Relaxed structures: Pm-3n W(100) on Fd-3m Lu2Ti2O7(100)

2 cells of W(100) on 1 of Lu2Ti2O7(100), with [01-1] along [011]; the film is strained by −1.4% and −1.4% in the plane and +0.9% along its normal. The learned potential PET-MAD placed the film on the substrate, for up to three pairs of terminations. DFT then relaxed up to 6 Å on each side of the interface, with the rest of the substrate held and the rest of the film rigid, and the same atoms of each slab alone.

The interface (Lu16O56Ti16W40), relaxed in r2SCAN+rVV10:
128
Lattice="7.0265 0 0 0 7.0265 0 0 0 48" pbc="T T F"
O 4.75 1.929 6.774
O 4.758 5.097 6.777
Lu 5.204 0.005 7.711
Ti 4.697 3.513 7.66
O 3.217 3.514 8.858
O 3.661 0.001 9.068
O 5.637 2.237 9.053
O 5.636 4.782 9.057
O 6.994 7.024 9.402
Lu 3.578 1.779 10.196
Lu 3.577 5.252 10.197
Ti 6.825 1.707 10.28
Ti 6.823 5.31 10.282
O 0.046 3.511 11.084
O 1.541 1.456 11.257
O 1.54 5.573 11.257
O 5.525 1.45 11.504
O 3.549 3.514 11.545
O 5.524 5.577 11.504
O 3.53 0 12.041
Lu 1.743 3.51 12.648
Ti 1.794 7.024 12.606
Ti 5.277 0 12.837
Lu 5.252 3.514 12.754
O 0 0 13.545
O 2.046 1.467 13.955
O 4.981 1.467 13.955
O 0 3.513 13.955
O 2.046 5.559 13.955
O 4.981 5.559 13.955
O 3.513 3.513 14.364
Lu 0 1.757 15.197
Ti 3.513 1.757 15.197
Lu 0 5.27 15.197
Ti 3.513 5.27 15.197
O 3.513 0 16.03
O 0 0 16.439
O 2.046 2.046 16.439
O 4.981 2.046 16.439
O 2.046 4.981 16.439
O 4.981 4.981 16.439
O 0 3.513 16.848
Lu 1.757 0 17.681
Lu 5.27 0 17.681
Ti 1.757 3.513 17.681
Ti 5.27 3.513 17.681
O 3.513 3.513 18.514
O 3.513 0 18.923
O 1.467 2.046 18.923
O 5.559 2.046 18.923
O 1.467 4.981 18.923
O 5.559 4.981 18.923
O 0 0 19.332
Ti 0 1.757 20.165
Lu 3.513 1.757 20.165
Ti 0 5.27 20.165
Lu 3.513 5.27 20.165
O 0 3.513 20.998
O 1.467 1.467 21.407
O 5.559 1.467 21.407
O 3.513 3.513 21.407
O 1.467 5.559 21.407
O 5.559 5.559 21.407
O 3.513 0 21.817
Ti 1.744 0.003 22.564
Lu 1.728 3.499 22.572
Lu 5.268 3.497 22.666
Ti 5.268 7.012 22.69
O 0.002 7.018 23.296
O 0.029 3.475 23.742
O 1.958 1.487 23.938
O 1.98 5.504 23.87
O 5.077 1.478 24.097
O 5.073 5.514 24.066
O 3.545 3.496 24.205
Lu 0.044 5.266 25.01
Ti 3.355 5.256 25.031
Lu 0.007 1.718 25.068
Ti 3.375 1.73 25.067
O 3.518 6.992 25.793
O 0.434 6.98 26.062
O 6.862 3.537 26.325
O 2.296 4.845 26.461
O 2.529 2.251 26.562
Ti 1.263 3.483 27.509
Lu 1.964 6.939 27.473
O 0.671 1.675 28.015
O 0.704 5.311 28.434
W 0.578 1.81 29.897
W 1.532 4.392 30.122
W 4.117 5.3 30.117
W 6.734 6.121 30.062
W 5.032 0.868 30.224
W 3.269 2.644 30.234
W 2.329 0.065 31.073
W 5.887 3.527 31.115
W 0.607 5.31 32.53
W 6.77 0.894 32.554
W 4.123 1.791 32.596
W 1.478 2.674 32.568
W 3.254 4.438 32.567
W 4.994 6.177 32.57
W 2.365 0.031 33.748
W 5.89 3.547 33.758
W 5.005 0.909 35.062
W 0.613 1.788 35.061
W 3.249 2.666 35.061
W 1.492 4.422 35.062
W 4.127 5.301 35.061
W 6.763 6.179 35.061
W 2.372 0.031 36.31
W 5.885 3.544 36.31
W 6.767 0.914 37.609
W 4.129 1.788 37.583
W 1.488 2.659 37.607
W 3.254 4.427 37.609
W 0.616 5.302 37.583
W 5.001 6.172 37.607
W 2.372 0.03 38.863
W 5.885 3.543 38.863
W 5.016 0.899 40.055
W 3.249 2.671 40.053
W 1.502 4.413 40.055
W 6.763 6.184 40.053
W 0.619 1.786 40.288
W 4.132 5.3 40.288
W 2.371 0.025 41.262
W 5.884 3.538 41.262

The strained slab of Pm-3n W(100) alone (W40), relaxed in r2SCAN+rVV10:
40
Lattice="7.0265 0 0 0 7.0265 0 0 0 25.6" pbc="T T F"
W 0.549 1.71 7.231
W 4.062 5.223 7.231
W 4.956 0.815 7.336
W 3.171 2.601 7.334
W 1.443 4.329 7.336
W 6.684 6.114 7.334
W 5.818 3.466 8.194
W 2.305 6.98 8.194
W 6.706 0.84 9.701
W 4.062 1.709 9.711
W 1.418 2.579 9.701
W 3.192 4.353 9.701
W 0.548 5.223 9.711
W 4.931 6.092 9.701
W 5.819 3.466 10.899
W 2.305 6.979 10.899
W 4.94 0.83 12.203
W 0.548 1.709 12.203
W 3.184 2.587 12.203
W 1.427 4.344 12.203
W 4.061 5.223 12.203
W 6.697 6.101 12.203
W 5.82 3.466 13.451
W 2.307 6.979 13.451
W 6.702 0.836 14.75
W 4.064 1.71 14.724
W 1.422 2.581 14.748
W 3.189 4.349 14.75
W 0.551 5.223 14.724
W 4.936 6.094 14.748
W 5.82 3.465 16.004
W 2.307 6.978 16.004
W 4.95 0.821 17.196
W 3.184 2.592 17.194
W 1.437 4.335 17.196
W 6.697 6.106 17.194
W 0.553 1.708 17.43
W 4.067 5.221 17.43
W 5.819 3.46 18.403
W 2.305 6.973 18.403

The interface (Lu16O56Ti16W40), relaxed in r2SCAN+rVV10:
128
Lattice="7.0265 0 0 0 7.0265 0 0 0 48" pbc="T T F"
O 5.327 2.233 7.26
Ti 5.226 3.566 8.447
Lu 5.542 0.495 8.571
O 6.203 5.16 8.878
O 3.625 4.047 9.119
O 3.726 0.233 9.495
O 1.24 2.646 9.552
O 5.452 2.341 9.775
O 0.018 0.213 10.06
Lu 3.162 2.167 10.343
Ti 6.925 5.449 10.668
Ti 0.147 2.038 10.799
Lu 3.471 5.583 10.792
O 7.019 3.738 11.725
O 5.481 5.717 11.7
O 1.487 5.775 11.656
O 1.588 1.591 11.949
O 3.498 3.651 11.932
O 5.718 1.524 12.125
O 3.51 6.974 12.607
Ti 1.77 0.03 13.211
Ti 5.303 0.12 13.209
Lu 5.262 3.48 13.188
Lu 1.813 3.494 13.275
O 0 0 14.052
O 2.046 1.467 14.461
O 4.981 1.467 14.461
O 0 3.513 14.461
O 2.046 5.559 14.461
O 4.981 5.559 14.461
O 3.513 3.513 14.87
Lu 0 1.757 15.703
Ti 3.513 1.757 15.703
Lu 0 5.27 15.703
Ti 3.513 5.27 15.703
O 3.513 0 16.536
O 0 0 16.945
O 2.046 2.046 16.945
O 4.981 2.046 16.945
O 2.046 4.981 16.945
O 4.981 4.981 16.945
O 0 3.513 17.354
Lu 1.757 0 18.187
Lu 5.27 0 18.187
Ti 1.757 3.513 18.187
Ti 5.27 3.513 18.187
O 3.513 3.513 19.02
O 3.513 0 19.429
O 1.467 2.046 19.429
O 5.559 2.046 19.429
O 1.467 4.981 19.429
O 5.559 4.981 19.429
O 0 0 19.839
Ti 0 1.757 20.672
Lu 3.513 1.757 20.672
Ti 0 5.27 20.672
Lu 3.513 5.27 20.672
O 0 3.513 21.505
O 1.467 1.467 21.914
O 5.559 1.467 21.914
O 3.513 3.513 21.914
O 1.467 5.559 21.914
O 5.559 5.559 21.914
O 3.513 0 22.323
Lu 1.664 3.491 23.007
Ti 5.263 0.033 23.148
Lu 5.229 3.633 23.191
Ti 1.81 6.906 23.187
O 0.021 0.014 23.828
O 7.02 3.522 24.229
O 2.073 5.515 24.386
O 4.976 1.437 24.545
O 1.977 1.593 24.469
O 5.114 5.559 24.491
O 3.708 3.537 24.95
Lu 6.957 1.67 25.41
Lu 0.107 5.289 25.512
Ti 3.366 1.809 25.626
Ti 3.807 5.243 25.872
O 3.463 0.046 26.232
O 0.297 0.042 26.633
O 6.921 3.322 26.785
O 2.149 4.912 26.883
O 4.987 5.145 27.289
O 2.468 2.136 27.38
Lu 1.97 6.85 27.796
Ti 1.243 3.637 27.913
O 0.665 5.287 28.99
W 5.555 5.272 29.192
W 2.895 2.122 29.482
W 4.352 0.202 30.501
W 0.766 3.798 30.585
W 5.187 2.919 30.72
W 3.422 4.637 30.75
W 6.946 1.193 30.78
W 1.648 6.392 30.765
W 2.532 2.004 31.932
W 6.046 5.564 31.89
W 0.785 0.251 33.234
W 5.163 1.138 33.173
W 6.931 2.897 33.19
W 4.296 3.77 33.219
W 1.658 4.643 33.157
W 3.428 6.411 33.19
W 2.54 2.027 34.492
W 6.054 5.527 34.451
W 4.295 0.267 35.722
W 6.929 1.146 35.721
W 5.171 2.902 35.722
W 0.782 3.78 35.722
W 3.415 4.66 35.721
W 1.658 6.416 35.722
W 2.539 2.023 37.023
W 6.052 5.537 37.023
W 0.785 0.268 38.209
W 5.17 1.142 38.224
W 6.939 2.91 38.225
W 4.298 3.781 38.209
W 1.657 4.655 38.224
W 3.425 6.423 38.225
W 2.541 2.026 39.681
W 6.054 5.54 39.681
W 6.929 1.147 40.579
W 5.177 2.9 40.572
W 3.416 4.66 40.579
W 1.663 6.413 40.572
W 4.299 0.261 40.724
W 0.786 3.774 40.724

The strained slab of Pm-3n W(100) alone (W40), relaxed in r2SCAN+rVV10:
40
Lattice="7.0265 0 0 0 7.0265 0 0 0 25.6" pbc="T T F"
W 2.55 2.065 7.199
W 6.063 5.578 7.199
W 4.307 0.308 8.255
W 0.794 3.821 8.255
W 6.941 1.187 8.375
W 5.186 2.942 8.375
W 3.428 4.7 8.375
W 1.672 6.456 8.374
W 2.55 2.064 9.611
W 6.064 5.578 9.611
W 5.183 1.184 10.835
W 6.945 2.946 10.834
W 1.67 4.697 10.835
W 3.432 6.459 10.834
W 0.794 0.308 10.903
W 4.307 3.821 10.903
W 2.551 2.064 12.173
W 6.064 5.577 12.173
W 4.308 0.308 13.395
W 6.942 1.187 13.394
W 5.184 2.943 13.395
W 0.795 3.821 13.395
W 3.429 4.701 13.394
W 1.671 6.457 13.395
W 2.552 2.065 14.696
W 6.065 5.578 14.696
W 0.798 0.309 15.882
W 5.183 1.183 15.897
W 6.952 2.951 15.898
W 4.311 3.822 15.882
W 1.67 4.696 15.897
W 3.438 6.464 15.898
W 2.554 2.068 17.354
W 6.068 5.581 17.354
W 5.19 2.941 18.245
W 1.677 6.454 18.245
W 6.942 1.188 18.252
W 3.429 4.701 18.252
W 4.312 0.302 18.397
W 0.799 3.815 18.397

The interface (Lu16O56Ti16W40), relaxed in r2SCAN+rVV10:
128
Lattice="7.0265 0 0 0 7.0265 0 0 0 48" pbc="T T F"
O 5.327 2.233 6.891
Ti 5.226 3.566 8.078
Lu 5.542 0.495 8.202
O 6.203 5.16 8.509
O 3.625 4.047 8.75
O 3.726 0.233 9.126
O 1.24 2.646 9.183
O 5.452 2.341 9.406
O 0.018 0.213 9.691
Lu 3.162 2.167 9.974
Ti 6.925 5.449 10.299
Ti 0.147 2.038 10.43
Lu 3.471 5.583 10.423
O 5.481 5.717 11.331
O 1.487 5.775 11.287
O 7.019 3.738 11.355
O 1.588 1.591 11.58
O 3.498 3.651 11.563
O 5.718 1.524 11.756
O 3.51 6.974 12.238
Ti 1.77 0.03 12.842
Ti 5.303 0.12 12.84
Lu 5.262 3.48 12.819
Lu 1.813 3.494 12.906
O 0 0 13.683
O 2.046 1.467 14.092
O 4.981 1.467 14.092
O 0 3.513 14.092
O 2.046 5.559 14.092
O 4.981 5.559 14.092
O 3.513 3.513 14.501
Lu 0 1.757 15.334
Ti 3.513 1.757 15.334
Lu 0 5.27 15.334
Ti 3.513 5.27 15.334
O 3.513 0 16.167
O 0 0 16.576
O 2.046 2.046 16.576
O 4.981 2.046 16.576
O 2.046 4.981 16.576
O 4.981 4.981 16.576
O 0 3.513 16.985
Lu 1.757 0 17.818
Lu 5.27 0 17.818
Ti 1.757 3.513 17.818
Ti 5.27 3.513 17.818
O 3.513 3.513 18.651
O 3.513 0 19.06
O 1.467 2.046 19.06
O 5.559 2.046 19.06
O 1.467 4.981 19.06
O 5.559 4.981 19.06
O 0 0 19.47
Ti 0 1.757 20.302
Lu 3.513 1.757 20.302
Ti 0 5.27 20.302
Lu 3.513 5.27 20.302
O 0 3.513 21.135
O 1.467 1.467 21.545
O 5.559 1.467 21.545
O 3.513 3.513 21.545
O 1.467 5.559 21.545
O 5.559 5.559 21.545
O 3.513 0 21.954
Lu 5.315 3.603 22.74
Lu 1.759 3.599 22.816
Ti 1.781 6.91 22.794
Ti 5.264 7.017 22.76
O 7.018 0.061 23.369
O 7.017 3.493 24.009
O 2.112 5.535 23.97
O 1.98 1.448 24.15
O 5.089 5.511 24.065
O 4.991 1.362 24.235
O 3.523 3.425 24.35
Lu 6.991 1.527 25.025
Ti 3.41 1.68 25.217
Ti 3.691 5.126 25.316
Lu 6.768 5.028 25.595
O 3.467 6.962 25.923
O 0.305 6.967 26.319
O 4.891 4.675 26.517
O 2.054 4.833 26.502
O 0.028 2.996 26.64
O 2.619 2.022 26.971
Ti 1.521 3.392 27.483
Lu 1.974 6.804 27.486
O 0.444 5.137 28.426
W 6.561 6.026 29.94
W 0.363 1.652 30.044
W 3.915 5.15 30.021
W 4.825 0.713 30.136
W 3.032 2.484 30.106
W 1.313 4.259 30.092
W 2.152 6.926 30.99
W 5.645 3.408 31.054
W 6.547 0.738 32.494
W 3.901 1.63 32.503
W 1.262 2.504 32.483
W 3.03 4.275 32.489
W 0.393 5.154 32.462
W 4.793 6.014 32.478
W 5.672 3.389 33.682
W 2.152 6.895 33.677
W 4.792 0.746 34.986
W 0.401 1.624 34.985
W 3.037 2.502 34.985
W 1.279 4.259 34.986
W 3.914 5.138 34.985
W 6.55 6.016 34.985
W 5.673 3.381 36.234
W 2.159 6.894 36.234
W 6.555 0.751 37.532
W 3.917 1.625 37.507
W 1.275 2.496 37.53
W 3.041 4.264 37.532
W 0.403 5.139 37.507
W 4.788 6.009 37.53
W 5.673 3.38 38.786
W 2.159 6.893 38.786
W 4.803 0.736 39.978
W 3.037 2.507 39.976
W 1.29 4.25 39.978
W 6.55 6.021 39.976
W 0.406 1.623 40.212
W 3.919 5.137 40.212
W 5.671 3.375 41.186
W 2.158 6.888 41.186
